Relaxed surfaces of IrPt7Ti8Ge8 (F-43m)

Miller indices refer to the conventional cell with roughly a = 11.9 Å. A slab's termination, or an adsorbate's site, needn't be the most stable one. Unless it was free, the lattice is the bulk crystal's, which may come from another functional.

A (100) slab (16 Ge, 2 Ir, 14 Pt and 16 Ti atoms), relaxed in r2SCAN with the first 24 atoms held:
48
Lattice="8.4088 0 0 0 8.4088 0 0 0 25.1318" pbc="T T F"
Pt 2.109 2.095 10.333
Pt 6.3 2.095 10.333
Pt 2.109 6.314 10.333
Pt 6.3 6.314 10.333
Ti 2.104 0 11.818
Ti 6.304 0 11.818
Ge 0 2.107 11.816
Ge 4.204 2.126 11.836
Ti 2.121 4.204 11.833
Ti 6.288 4.204 11.833
Ge 0 6.301 11.816
Ge 4.204 6.283 11.836
Pt 0 0 13.306
Pt 4.204 0 13.296
Pt 0 4.204 13.316
Ir 4.204 4.204 13.306
Ge 2.107 0 14.796
Ge 6.301 0 14.796
Ti 0 2.104 14.794
Ti 4.204 2.121 14.779
Ge 2.126 4.204 14.776
Ge 6.283 4.204 14.776
Ti 0 6.304 14.794
Ti 4.204 6.288 14.779
Pt 4.204 0 7.532
Pt 0 4.204 7.546
Pt 4.204 4.204 7.549
Ir 0 0 7.556
Ge 2.089 0 8.795
Ge 6.319 0 8.795
Ge 2.093 4.204 8.809
Ge 6.316 4.204 8.809
Ti 0 2.04 8.87
Ti 4.204 2.095 8.891
Ti 4.204 6.313 8.891
Ti 0 6.369 8.87
Pt 2.095 2.124 16.262
Pt 6.314 2.124 16.262
Pt 2.095 6.285 16.262
Pt 6.314 6.285 16.262
Ti 1.403 0 17.536
Ti 7.006 0 17.536
Ge 4.204 2.546 17.688
Ge 4.204 5.863 17.688
Ge 0 2.265 17.847
Ti 2.094 4.204 17.788
Ti 6.315 4.204 17.788
Ge 0 6.144 17.847
